Relaxed structures from a DFT study of the intrinsic stacking fault on (111) in a random fcc Cu0.917Au0.083 alloy

They can include metastable forms and reference structures, such as a clean host or a free molecule. Learned potentials proposed many of the starting structures, and made any amorphous part.

The alloy (Au6Cu66), relaxed in r2SCAN:
72
Lattice="7.7103 -4.4515 0 0 8.9031 0 -1.2851 0.7419 12.6116" pbc="T T T"
Cu 3.856 -0.781 1.04
Cu 2.519 5.918 1.003
Cu 5.165 5.902 1.016
Cu 6.452 -0.781 1.07
Cu 0.004 1.479 1.064
Cu 2.509 1.527 1.109
Au 5.127 1.502 1.065
Cu 1.261 3.729 1.073
Cu 6.444 3.747 1.078
Cu 3.802 3.765 1.066
Cu 0.03 5.942 1.063
Cu 1.265 8.145 1.106
Cu 6.486 -2.253 3.126
Cu 1.275 2.225 3.149
Au 3.815 6.623 3.126
Cu 0.007 8.897 3.15
Cu 2.556 0.035 3.155
Cu 5.172 0.033 3.203
Cu 3.817 2.238 3.225
Cu 6.444 2.25 3.225
Cu 2.505 4.385 3.177
Cu 5.149 4.38 3.156
Cu -0.01 4.469 3.156
Cu 1.217 6.677 3.175
Cu 1.327 0.725 5.181
Cu 0.089 3.032 5.187
Cu 6.416 5.098 5.187
Cu 3.848 0.774 5.277
Cu 6.479 0.814 5.288
Cu 5.129 2.946 5.28
Cu 2.571 2.955 5.275
Cu 3.825 5.104 5.309
Cu 1.295 5.222 5.264
Cu 0.013 7.43 5.275
Cu 2.528 7.429 5.301
Au 5.204 -1.479 5.359
Au 0.031 1.471 7.268
Cu 1.332 3.779 7.347
Cu 3.845 -0.731 7.431
Cu 6.483 -0.618 7.417
Cu 2.637 1.478 7.35
Cu 5.145 1.483 7.368
Cu 6.39 3.645 7.352
Cu 3.843 3.674 7.376
Cu 5.065 5.84 7.409
Cu 2.573 5.94 7.37
Cu 0.029 5.971 7.374
Cu 1.321 8.113 7.357
Cu 2.583 -0.007 9.42
Cu 1.361 2.304 9.419
Cu -0.028 8.801 9.428
Au 6.403 -2.21 9.538
Cu 5.12 0.056 9.476
Cu 3.859 2.222 9.453
Cu 6.42 2.199 9.452
Cu 5.106 4.388 9.473
Cu 0.047 4.519 9.48
Cu 2.587 4.484 9.452
Cu 1.292 6.681 9.463
Cu 3.795 6.679 9.483
Cu 3.899 0.721 11.521
Au 1.265 0.759 11.544
Cu 2.579 3.048 11.509
Cu 5.156 2.96 11.517
Cu -0.035 7.366 11.549
Cu 5.109 -1.466 11.63
Cu 6.423 0.748 11.574
Cu 0.003 3.06 11.633
Cu 6.359 5.147 11.632
Cu 1.288 5.21 11.559
Cu 3.851 5.19 11.568
Cu 2.582 7.373 11.56

The alloy (Au6Cu66), relaxed in r2SCAN:
72
Lattice="7.7103 -4.4515 0 0 8.9031 0 0 -1.4838 12.6136" pbc="T T T"
Cu 6.44 -3.681 1.025
Au 6.42 0.726 1.044
Cu 5.116 2.988 0.965
Cu 1.33 5.173 1.041
Cu 3.822 5.206 0.988
Cu 2.543 -1.514 1.085
Cu 5.087 -1.526 1.067
Cu 1.265 0.764 1.106
Cu 3.808 0.756 1.097
Cu 0.037 2.936 1.08
Cu 2.585 2.977 1.071
Cu 0.017 7.451 1.061
Cu 6.451 -2.169 3.142
Cu 0.061 -0.017 3.136
Cu 2.567 -0.02 3.149
Au 5.1 4.418 3.114
Cu 1.277 6.66 3.142
Cu 3.821 -2.2 3.152
Cu 5.105 -0.025 3.212
Cu 1.29 2.238 3.166
Cu 3.807 2.16 3.179
Cu 6.435 2.177 3.207
Cu 0.016 4.446 3.217
Cu 2.502 4.452 3.167
Cu 2.607 -1.506 5.19
Cu 1.381 0.802 5.2
Cu 7.708 2.88 5.206
Cu 5.131 -1.457 5.264
Cu 3.862 0.728 5.271
Cu 6.414 0.717 5.278
Cu 5.112 2.889 5.315
Cu 0.052 3.035 5.278
Cu 2.586 2.994 5.268
Cu 1.297 5.202 5.269
Cu 3.81 5.2 5.305
Au 6.489 -3.697 5.35
Au 1.318 -0.753 7.288
Cu 3.922 -0.747 7.344
Cu 7.677 1.421 7.349
Cu 5.124 -2.955 7.422
Cu 6.428 -0.742 7.355
Cu 5.131 1.454 7.37
Cu 0.055 1.606 7.413
Cu 2.622 1.552 7.352
Cu 6.352 3.628 7.413
Cu 1.313 3.744 7.364
Cu 3.857 3.716 7.377
Cu 2.601 5.886 7.361
Cu 3.859 -2.228 9.416
Cu 5.142 0.003 9.442
Cu 7.704 -0.025 9.44
Cu 2.649 0.078 9.433
Cu 1.249 6.574 9.439
Cu 6.392 -2.164 9.463
Cu 6.393 2.17 9.465
Cu 1.34 2.291 9.468
Cu 3.879 2.254 9.456
Cu 2.573 4.453 9.468
Cu 5.073 4.467 9.484
Au 7.681 -4.423 9.555
Au 2.543 -1.477 11.548
Cu 5.147 -1.487 11.502
Cu 6.422 0.748 11.499
Cu 3.881 0.799 11.54
Cu 0.023 2.951 11.509
Cu 5.14 2.988 11.546
Cu 6.379 -3.669 11.642
Cu 1.306 0.828 11.639
Cu 7.639 2.921 11.628
Cu 2.588 2.974 11.552
Cu 1.251 5.128 11.559
Cu 3.855 5.162 11.56

The alloy (Au6Cu66), relaxed in r2SCAN:
72
Lattice="7.7103 -4.4515 0 0 8.9031 0 1.2851 0.7419 12.6105" pbc="T T T"
Cu 5.08 -1.49 1.003
Au 6.43 0.754 1.029
Cu 5.129 3.028 1.04
Cu 1.337 5.173 1.036
Cu 3.832 5.175 0.996
Cu 6.439 5.178 1.022
Cu 7.725 -1.527 1.069
Cu 1.27 0.749 1.103
Cu 3.818 0.78 1.099
Cu 2.58 2.971 1.054
Cu 7.747 3.002 1.063
Cu 2.558 7.379 1.093
Cu 7.758 -3.012 3.124
Cu 1.304 3.717 3.105
Cu 3.837 3.669 3.133
Cu 3.816 -0.698 3.15
Cu 6.416 -0.696 3.168
Cu 2.56 1.49 3.159
Cu 5.119 1.514 3.184
Cu 7.742 1.492 3.193
Cu 6.463 3.657 3.157
Cu 2.525 5.923 3.156
Au 5.137 5.929 3.16
Cu 1.293 8.137 3.158
Cu 1.286 0.654 5.204
Cu 3.888 0.729 5.198
Cu 2.637 3.015 5.198
Cu 5.094 -1.458 5.314
Au 7.726 -1.493 5.28
Cu 6.413 0.794 5.263
Cu 5.143 2.969 5.259
Cu 7.708 2.952 5.265
Cu 6.414 5.117 5.319
Cu 1.318 5.249 5.268
Cu 3.838 5.197 5.317
Cu 2.574 7.416 5.26
Au 2.603 1.468 7.299
Cu 7.638 -3.035 7.399
Cu 3.878 -0.798 7.366
Cu 6.412 -0.729 7.407
Cu 5.206 1.483 7.35
Cu 7.711 1.487 7.355
Cu 6.415 3.682 7.369
Cu 1.318 3.815 7.386
Cu 3.9 3.765 7.365
Cu 5.138 5.937 7.38
Cu 2.58 5.96 7.37
Cu 1.249 8.099 7.352
Cu 2.535 -0.104 9.447
Cu 5.144 -0.008 9.412
Cu 7.676 0.059 9.45
Cu 6.428 2.231 9.445
Cu 1.274 6.655 9.446
Cu 6.356 -2.216 9.473
Au 1.253 2.256 9.547
Cu 3.935 2.3 9.451
Cu 7.674 4.401 9.458
Cu 2.618 4.511 9.462
Cu 5.161 4.475 9.461
Cu 3.851 6.672 9.465
Cu 5.137 -1.531 11.549
Cu 6.441 0.739 11.493
Cu 7.709 2.989 11.502
Cu 1.309 5.169 11.506
Cu 3.872 5.193 11.549
Cu 6.425 5.206 11.55
Cu 7.664 -1.457 11.631
Cu 1.224 0.696 11.622
Au 3.841 0.741 11.558
Cu 2.588 3.041 11.636
Cu 5.18 3.026 11.562
Cu 2.538 7.351 11.561

The alloy (Au6Cu66), relaxed in r2SCAN:
72
Lattice="7.7103 -4.4515 0 0 8.9031 0 -1.2851 0.7419 12.6162" pbc="T T T"
Cu 5.07 -1.475 0.971
Au 6.417 0.765 1.023
Cu 1.318 5.16 1.043
Cu 3.802 5.163 0.955
Cu 6.444 5.179 0.997
Cu 1.266 0.75 1.11
Cu 3.811 0.786 1.115
Cu 0.004 2.929 1.066
Cu 2.556 2.965 1.066
Cu 5.116 3.037 1.05
Cu 2.553 7.375 1.103
Cu 0.037 7.457 1.067
Cu 0.049 1.459 3.127
Cu 3.792 3.65 3.145
Cu 6.446 3.664 3.146
Au 5.066 5.901 3.059
Cu 1.295 -0.747 3.165
Cu 3.814 -0.691 3.161
Cu 6.427 -0.682 3.153
Cu 2.558 1.482 3.169
Cu 5.109 1.518 3.193
Cu 1.265 3.705 3.151
Cu 2.484 5.917 3.151
Cu 0.014 5.958 3.188
Cu 1.373 2.257 5.217
Cu 2.58 4.461 5.245
Cu 0.024 8.826 5.211
Au 6.421 -2.174 5.263
Cu 2.563 0.013 5.259
Cu 5.094 0.073 5.261
Cu 3.864 2.237 5.253
Cu 6.431 2.218 5.256
Cu 5.12 4.383 5.273
Cu 0.05 4.52 5.263
Cu 1.286 6.674 5.254
Cu 3.77 6.701 5.277
Cu 3.882 -0.75 7.348
Cu 6.438 -0.637 7.381
Au 0.136 1.407 7.394
Cu 2.698 1.477 7.351
Cu 5.165 1.502 7.352
Cu 3.855 3.701 7.353
Cu 6.41 3.651 7.354
Cu 1.334 3.76 7.359
Cu 0.017 5.948 7.361
Cu 2.576 5.913 7.357
Cu 5.068 5.89 7.372
Cu 1.363 8.06 7.351
Cu 2.578 -0.008 9.401
Cu 5.1 0.059 9.435
Cu 3.872 2.246 9.449
Cu 5.115 4.405 9.448
Cu 3.788 6.691 9.449
Au 6.393 -2.199 9.544
Cu 6.421 2.196 9.453
Cu 1.391 2.312 9.491
Cu 0.045 4.502 9.459
Cu 2.599 4.475 9.458
Cu 1.285 6.655 9.46
Cu -0.024 8.769 9.486
Cu 3.872 0.746 11.48
Cu 6.442 0.713 11.505
Cu 5.144 2.998 11.505
Cu 1.291 5.18 11.542
Cu 3.859 5.206 11.537
Cu 2.564 7.368 11.529
Cu 5.089 -1.455 11.616
Au 1.281 0.736 11.579
Cu 0.012 3.032 11.642
Cu 2.613 3.031 11.584
Cu 6.374 5.147 11.621
Cu -0.026 7.339 11.58

The alloy (Au6Cu66), relaxed in r2SCAN:
72
Lattice="7.7103 -4.4515 0 0 8.9031 0 0 -1.4838 12.6175" pbc="T T T"
Cu 6.442 -3.732 1
Cu 5.083 -1.489 0.982
Au 6.42 0.756 1.046
Cu 5.109 3.025 1.048
Cu 1.323 5.17 1.042
Cu 3.811 5.162 0.978
Cu 2.559 -1.528 1.09
Cu 1.264 0.749 1.093
Cu 3.813 0.779 1.096
Cu 0.009 2.926 1.062
Cu 2.558 2.968 1.055
Cu 0.036 7.451 1.06
Au 5.095 -3.002 3.091
Cu 1.298 -0.747 3.143
Cu 3.836 -0.699 3.138
Cu 0.06 1.462 3.121
Cu 2.566 1.487 3.142
Cu 1.277 3.722 3.135
Cu 6.443 3.652 3.136
Cu 6.45 -0.698 3.179
Cu 5.106 1.506 3.201
Cu 3.799 3.649 3.15
Cu 2.503 5.932 3.152
Cu 0.025 5.963 3.196
Cu 7.708 -4.535 5.181
Cu 2.615 -0.007 5.176
Cu 1.377 2.3 5.174
Cu 2.586 4.48 5.239
Cu 3.81 -2.206 5.28
Au 6.487 -2.205 5.323
Cu 5.13 0.047 5.26
Cu 3.862 2.225 5.26
Cu 6.42 2.211 5.255
Cu 5.117 4.375 5.277
Cu 0.054 4.527 5.26
Cu 1.304 6.69 5.254
Cu 2.597 -1.516 7.349
Au 1.32 0.776 7.263
Cu 7.692 2.901 7.313
Cu 2.628 3.038 7.345
Cu 1.31 5.204 7.344
Cu 3.853 5.2 7.343
Cu 6.35 -3.75 7.383
Cu 5.12 -1.456 7.405
Cu 6.441 0.74 7.353
Cu 3.93 0.755 7.351
Cu 5.146 2.951 7.357
Cu 0.033 3.06 7.424
Cu 3.869 -2.251 9.413
Cu 2.649 0.025 9.446
Cu 6.38 2.169 9.448
Cu 1.279 6.601 9.414
Au 7.687 -4.477 9.535
Cu 6.402 -2.187 9.452
Cu 5.145 0.005 9.458
Cu 7.704 0.006 9.471
Cu 3.858 2.234 9.454
Cu 1.319 2.287 9.491
Cu 2.559 4.448 9.454
Cu 5.065 4.439 9.456
Cu 5.159 -1.493 11.498
Cu 6.415 0.762 11.521
Cu 0.013 2.946 11.522
Cu 5.133 2.968 11.545
Cu 3.854 5.136 11.542
Cu 6.381 -3.696 11.616
Au 2.557 -1.495 11.566
Cu 1.293 0.804 11.63
Cu 3.882 0.797 11.569
Cu 7.65 2.907 11.62
Cu 2.576 2.962 11.552
Cu 1.256 5.124 11.57

The alloy (Au6Cu66), relaxed in r2SCAN:
72
Lattice="7.7103 -4.4515 0 0 8.9031 0 1.2851 0.7419 12.6159" pbc="T T T"
Cu 5.088 -1.487 0.978
Cu 7.731 -1.519 1.048
Cu 2.548 2.961 1.04
Cu 1.319 5.184 1.05
Cu 3.792 5.164 0.994
Cu 6.446 5.178 0.997
Cu 1.269 0.757 1.084
Cu 3.818 0.777 1.104
Au 6.424 0.763 1.053
Cu 5.099 3.018 1.065
Cu 7.746 3.01 1.053
Cu 2.565 7.381 1.094
Cu 7.768 -2.989 3.114
Cu 3.839 -0.703 3.141
Cu 2.564 1.484 3.138
Cu 1.278 3.72 3.13
Cu 6.44 3.651 3.132
Au 5.095 5.898 3.088
Cu 1.296 8.157 3.136
Cu 6.453 -0.706 3.178
Cu 5.107 1.502 3.209
Cu 7.734 1.514 3.201
Cu 3.791 3.646 3.154
Cu 2.5 5.934 3.163
Cu 2.614 -0.017 5.171
Cu 1.373 2.29 5.174
Cu 7.7 4.358 5.171
Cu 2.579 4.475 5.245
Au 6.483 -2.22 5.33
Cu 5.133 0.034 5.261
Cu 7.764 0.073 5.256
Cu 3.857 2.213 5.259
Cu 6.418 2.209 5.26
Cu 5.108 4.367 5.274
Cu 1.298 6.691 5.261
Cu 3.812 6.686 5.285
Au 1.314 0.722 7.251
Cu 3.921 0.73 7.337
Cu 6.438 0.746 7.342
Cu 5.128 2.94 7.348
Cu 7.684 2.91 7.343
Cu 2.616 3.028 7.333
Cu 1.312 5.225 7.346
Cu 3.852 5.187 7.349
Cu 2.604 7.368 7.348
Cu 5.129 -1.477 7.413
Cu 7.761 -1.361 7.384
Cu 6.346 5.1 7.376
Cu 3.847 -0.769 9.413
Cu 2.621 1.528 9.411
Cu 5.165 1.501 9.4
Cu 7.724 1.485 9.431
Cu 1.324 3.772 9.448
Cu 2.576 5.932 9.448
Au 7.669 -2.941 9.509
Cu 6.389 -0.677 9.457
Cu 3.863 3.716 9.452
Cu 6.395 3.653 9.456
Cu 5.063 5.919 9.46
Cu 1.31 8.102 9.47
Cu 5.154 -1.545 11.537
Cu 6.466 0.757 11.496
Cu 7.707 3.002 11.515
Cu 1.305 5.193 11.515
Cu 7.711 -1.433 11.609
Cu 1.261 0.727 11.609
Au 3.863 0.732 11.563
Cu 2.541 3.01 11.551
Cu 5.154 3.014 11.569
Cu 3.835 5.176 11.554
Cu 6.382 5.174 11.61
Cu 2.551 7.361 11.566

The alloy (Au6Cu66), relaxed in r2SCAN:
72
Lattice="7.7109 -4.4519 0 0 8.9037 0 -1.2851 0.742 12.6211" pbc="T T T"
Cu -0.023 1.476 1.008
Cu 2.603 1.461 1.007
Cu 1.35 3.668 0.99
Cu 3.878 3.717 1.048
Cu 5.148 -2.96 1.066
Cu 6.41 -0.798 1.064
Cu 1.323 -0.686 1.052
Cu 3.867 -0.748 1.054
Cu 5.098 1.461 1.094
Cu 6.406 3.781 1.116
Cu 2.666 5.952 1.051
Au 0.073 5.91 1.165
Cu 2.623 -0.033 3.14
Cu 5.14 -0.017 3.15
Cu 3.91 2.233 3.136
Cu 2.62 4.499 3.102
Cu 6.366 -2.259 3.175
Cu 3.875 -2.213 3.169
Au 1.282 2.212 3.151
Cu 6.389 2.23 3.231
Cu -0.084 4.409 3.226
Cu 5.127 4.453 3.166
Cu 1.349 6.763 3.218
Cu -0.046 8.851 3.159
Cu 1.208 0.633 5.217
Cu 3.894 0.724 5.182
Cu 2.655 2.987 5.215
Cu 3.914 5.227 5.247
Cu 5.151 -1.483 5.265
Cu 2.618 -1.437 5.292
Cu 6.374 0.723 5.28
Cu -0.05 2.904 5.339
Cu 5.14 2.973 5.262
Au 1.295 5.191 5.295
Cu 6.398 5.173 5.265
Cu -0.063 7.427 5.289
Cu 5.133 -2.946 7.35
Au 2.486 1.426 7.253
Cu 5.184 1.464 7.311
Cu 3.86 3.787 7.307
Cu 3.891 -0.781 7.37
Cu 6.42 -0.748 7.384
Cu -0.104 1.45 7.385
Cu 1.243 3.718 7.449
Cu 6.397 3.702 7.366
Cu -0.034 5.925 7.422
Cu 2.601 5.963 7.429
Cu 1.22 8.074 7.379
Au 3.827 2.222 9.432
Cu 6.494 2.218 9.437
Cu 5.157 4.55 9.41
Cu 3.861 -2.21 9.473
Cu 6.411 -2.207 9.466
Cu 2.53 -0.081 9.49
Cu 5.166 -0.04 9.465
Cu 1.19 2.223 9.501
Cu -0.003 4.453 9.491
Cu 2.543 4.51 9.483
Cu 1.29 6.666 9.482
Cu -0.013 8.898 9.467
Cu 6.449 0.697 11.545
Cu 0.097 7.447 11.548
Cu 6.482 -3.628 11.557
Cu 2.591 -1.474 11.574
Cu 5.142 -1.475 11.565
Cu 1.302 0.748 11.564
Cu 3.845 0.688 11.61
Cu -0.004 2.978 11.562
Cu 2.5 3.006 11.602
Au 5.167 3.05 11.586
Cu 1.292 5.216 11.571
Cu 3.828 5.277 11.572

The alloy (Au6Cu66), relaxed in r2SCAN:
72
Lattice="7.7109 -4.4519 0 0 8.9037 0 0 -1.484 12.6161" pbc="T T T"
Cu 6.436 -3.698 1.048
Cu 7.67 -1.519 1.035
Cu 2.629 -1.445 0.98
Cu 1.28 0.789 0.996
Cu 3.886 0.765 1.01
Au 1.282 5.209 1.03
Cu 3.917 5.194 1.044
Cu 5.145 -1.5 1.052
Cu 6.375 0.709 1.121
Cu 2.6 2.945 1.06
Cu 5.14 3.008 1.116
Cu 0.037 7.525 1.146
Cu 3.873 -2.273 3.141
Cu 6.406 -2.237 3.142
Cu 1.216 2.26 3.11
Cu 3.915 2.257 3.122
Cu 7.639 -4.436 3.197
Au 2.549 0 3.154
Cu 5.182 -0.017 3.155
Cu 7.677 -0.025 3.205
Cu 6.424 2.223 3.179
Cu 2.596 4.472 3.166
Cu 5.145 4.465 3.176
Cu 1.231 6.641 3.221
Cu 2.498 -1.574 5.244
Cu 5.162 -1.517 5.194
Cu 3.934 0.747 5.236
Cu 6.415 -3.712 5.279
Cu 7.65 -1.515 5.252
Cu 1.221 0.688 5.332
Cu 6.427 0.738 5.262
Au 2.561 2.951 5.272
Cu 5.194 2.989 5.262
Cu 7.677 2.956 5.282
Cu 1.221 5.196 5.281
Cu 3.876 5.228 5.275
Au 3.785 -0.797 7.29
Cu 6.471 -0.768 7.309
Cu 5.157 1.552 7.322
Cu 5.163 -3.019 7.367
Cu 7.701 -2.975 7.375
Cu 1.188 -0.765 7.387
Cu 2.532 1.493 7.436
Cu 7.689 1.477 7.363
Cu 1.248 3.697 7.401
Cu 3.884 3.725 7.407
Cu 6.421 3.725 7.367
Cu 2.508 5.849 7.368
Cu 6.465 2.309 9.434
Cu 0.079 4.449 9.431
Cu 7.709 -4.431 9.47
Cu 3.824 -2.312 9.497
Cu 6.448 -2.28 9.452
Cu 2.492 0.015 9.509
Au 5.147 -0.001 9.472
Cu 1.283 2.226 9.47
Cu 3.843 2.276 9.471
Cu 2.584 4.436 9.452
Cu 5.15 4.452 9.469
Cu 1.288 6.686 9.452
Cu 0.001 2.906 11.506
Cu 2.603 2.968 11.516
Cu 1.393 5.249 11.497
Cu 6.431 -3.719 11.558
Cu 5.138 -1.558 11.608
Cu 2.595 -1.454 11.551
Cu 1.293 0.773 11.569
Cu 3.812 0.782 11.614
Cu 5.142 3.019 11.563
Cu 3.885 5.179 11.56
Cu 0.06 7.505 11.552
Au 6.513 0.786 11.661

The alloy (Au6Cu66), relaxed in r2SCAN:
72
Lattice="7.7109 -4.4519 0 0 8.9037 0 1.2851 0.742 12.621" pbc="T T T"
Cu 5.151 -1.503 1.047
Cu 7.685 -1.537 1.044
Cu 3.888 0.732 1.003
Cu 1.278 0.751 0.986
Cu 2.589 2.968 0.989
Au 1.276 5.213 1.023
Cu 3.906 5.211 1.028
Cu 6.43 5.191 1.031
Cu 2.619 7.486 1.042
Cu 6.377 0.683 1.116
Cu 5.121 2.991 1.109
Cu 7.738 3.065 1.131
Cu 7.659 -2.976 3.14
Cu 3.9 -0.787 3.148
Au 2.562 1.49 3.138
Cu 3.871 3.75 3.097
Cu 5.17 5.946 3.101
Cu 2.571 5.983 3.14
Cu 6.432 -0.764 3.158
Cu 5.185 1.47 3.152
Cu 7.686 1.511 3.197
Cu 1.242 3.743 3.204
Cu 6.422 3.725 3.162
Cu 1.261 8.135 3.171
Cu 3.819 0.669 5.236
Cu 6.455 0.705 5.208
Cu 5.167 2.94 5.182
Cu 5.177 -1.452 5.269
Cu 7.713 -1.496 5.269
Cu 1.24 0.719 5.308
Cu 2.534 2.932 5.333
Cu 7.696 2.967 5.263
Cu 1.238 5.191 5.264
Au 3.858 5.196 5.273
Cu 6.474 5.207 5.254
Cu 2.512 7.445 5.263
Au 5.072 1.44 7.292
Cu 7.761 1.46 7.32
Cu 6.43 3.777 7.314
Cu 7.699 -2.955 7.371
Cu 3.797 -0.824 7.363
Cu 6.452 -0.792 7.372
Cu 2.474 1.464 7.384
Cu 1.275 3.705 7.373
Cu 3.815 3.725 7.432
Cu 2.54 5.933 7.409
Cu 5.169 5.957 7.416
Cu 1.261 8.151 7.368
Cu 7.745 4.532 9.438
Cu 1.365 6.672 9.444
Cu 6.431 -2.225 9.478
Cu 5.108 -0.084 9.496
Cu 7.733 -0.055 9.458
Cu 2.571 0.006 9.45
Cu 1.278 2.244 9.465
Cu 3.774 2.238 9.504
Au 6.433 2.227 9.469
Cu 2.565 4.45 9.467
Cu 5.125 4.501 9.466
Cu 3.868 6.667 9.461
Cu 1.338 0.818 11.547
Cu 1.285 5.119 11.516
Cu 3.881 5.193 11.51
Cu 2.675 7.482 11.512
Cu 5.161 -1.49 11.573
Cu 7.713 -1.502 11.565
Cu 6.421 0.663 11.605
Cu 3.877 0.762 11.556
Cu 2.568 2.984 11.56
Cu 5.094 2.994 11.601
Cu 6.414 5.238 11.565
Au 7.789 3.001 11.669

The alloy (Au6Cu66), relaxed in r2SCAN:
72
Lattice="7.7109 -4.4519 0 0 8.9037 0 -1.2851 0.742 12.6075" pbc="T T T"
Cu 2.62 -1.412 1.04
Cu 3.896 0.736 1.017
Cu 1.279 0.755 1.001
Cu -0.037 2.913 1.034
Cu 2.59 2.971 0.994
Au 1.279 5.225 1.022
Cu 3.906 5.208 1.034
Cu 6.418 5.184 1.043
Cu 5.15 -1.515 1.063
Cu 6.381 0.678 1.134
Cu 5.122 2.987 1.122
Cu 0.024 7.517 1.144
Cu 3.91 -0.773 3.142
Cu -0.073 1.455 3.129
Au 2.577 1.495 3.149
Cu 1.189 3.712 3.132
Cu 3.907 3.761 3.111
Cu 5.145 5.93 3.145
Cu 2.606 6.008 3.137
Cu 6.412 -0.768 3.168
Cu 5.205 1.478 3.176
Cu 6.425 3.712 3.18
Cu -0.019 5.952 3.208
Cu 1.265 8.132 3.164
Cu 6.383 -2.226 5.248
Cu 2.571 -0.098 5.223
Cu 1.133 2.22 5.22
Cu 3.974 2.224 5.247
Au 2.552 4.444 5.246
Cu 3.885 -2.202 5.252
Cu 5.134 -0.01 5.258
Cu 6.451 2.239 5.27
Cu -0.089 4.46 5.266
Cu 5.204 4.465 5.261
Cu 1.251 6.705 5.263
Cu -0.006 8.898 5.26
Au 2.502 1.453 7.268
Cu 5.215 1.451 7.326
Cu 5.125 -2.958 7.363
Cu 3.872 -0.793 7.367
Cu 6.408 -0.757 7.359
Cu -0.105 1.473 7.36
Cu 1.211 3.739 7.404
Cu 6.424 3.701 7.363
Cu 3.906 3.767 7.372
Cu 0.001 5.922 7.358
Cu 2.567 5.963 7.401
Cu 1.229 8.095 7.362
Cu 0.003 0.015 9.447
Cu 6.51 2.219 9.43
Cu -0.012 4.452 9.449
Cu 5.184 4.526 9.446
Cu 1.295 6.667 9.449
Cu 6.417 -2.211 9.459
Cu 2.536 -0.084 9.493
Cu 5.16 -0.066 9.457
Cu 1.203 2.242 9.49
Au 3.86 2.206 9.479
Cu 2.548 4.493 9.455
Cu 3.855 6.669 9.469
Cu 6.427 0.667 11.502
Cu -0.002 2.983 11.547
Cu 1.307 5.194 11.495
Cu 0.105 7.487 11.496
Cu 6.479 -3.635 11.551
Cu 2.59 -1.494 11.565
Cu 5.139 -1.51 11.557
Cu 3.853 0.655 11.614
Cu 1.31 0.769 11.55
Cu 2.523 2.994 11.596
Cu 3.84 5.232 11.556
Au 5.22 2.996 11.669

The alloy (Au6Cu66), relaxed in r2SCAN:
72
Lattice="7.7109 -4.4519 0 0 8.9037 0 0 -1.484 12.6144" pbc="T T T"
Cu 7.68 -1.547 1.038
Cu 2.615 -1.416 1.034
Cu 1.274 0.746 0.991
Cu 3.893 0.735 1
Cu 2.59 2.967 0.983
Au 1.276 5.217 1.033
Cu 3.906 5.212 1.032
Cu 6.419 -3.721 1.051
Cu 5.148 -1.516 1.052
Cu 6.379 0.675 1.123
Cu 5.117 2.99 1.109
Cu 0.014 7.507 1.143
Cu 5.149 -2.962 3.146
Cu 7.65 -2.995 3.144
Cu 3.904 -0.766 3.125
Au 2.571 1.493 3.134
Cu 3.901 3.772 3.101
Cu 2.601 6.017 3.138
Cu 1.254 -0.772 3.159
Cu 6.418 -0.769 3.151
Cu 5.2 1.49 3.154
Cu 7.682 1.496 3.215
Cu 1.195 3.705 3.15
Cu 6.415 3.717 3.18
Cu 3.885 -2.177 5.236
Cu 6.43 -2.231 5.24
Cu 2.513 -0.072 5.214
Cu 5.172 -0.01 5.186
Cu 3.941 2.272 5.207
Au 2.559 4.472 5.244
Cu 7.69 -4.455 5.253
Cu 7.649 -0.008 5.262
Cu 1.224 2.188 5.298
Cu 6.431 2.243 5.268
Cu 5.194 4.486 5.253
Cu 1.231 6.716 5.267
Cu 6.422 -3.713 7.349
Cu 5.159 -1.552 7.295
Au 3.798 0.768 7.264
Cu 6.475 0.768 7.32
Cu 2.534 -1.536 7.352
Cu 7.69 -1.485 7.36
Cu 1.196 0.733 7.358
Cu 2.51 3.013 7.409
Cu 5.166 3.027 7.355
Cu 7.704 2.979 7.36
Cu 1.253 5.218 7.398
Cu 3.879 5.203 7.394
Cu 1.286 2.204 9.448
Cu 6.452 2.276 9.438
Cu 0.081 4.422 9.44
Cu 7.702 -4.462 9.461
Cu 3.812 -2.298 9.465
Cu 6.457 -2.315 9.453
Au 5.147 -0.071 9.468
Cu 2.493 -0.02 9.479
Cu 3.844 2.276 9.481
Cu 2.583 4.449 9.458
Cu 5.144 4.444 9.468
Cu 1.279 6.684 9.457
Cu 2.594 -1.468 11.549
Cu 1.286 0.744 11.546
Cu 0.004 2.88 11.512
Cu 2.59 2.965 11.506
Cu 1.383 5.251 11.512
Cu 6.428 -3.744 11.567
Cu 5.14 -1.583 11.612
Cu 3.808 0.76 11.585
Cu 5.128 3.005 11.564
Cu 3.874 5.183 11.563
Cu 0.045 7.481 11.558
Au 6.499 0.76 11.667
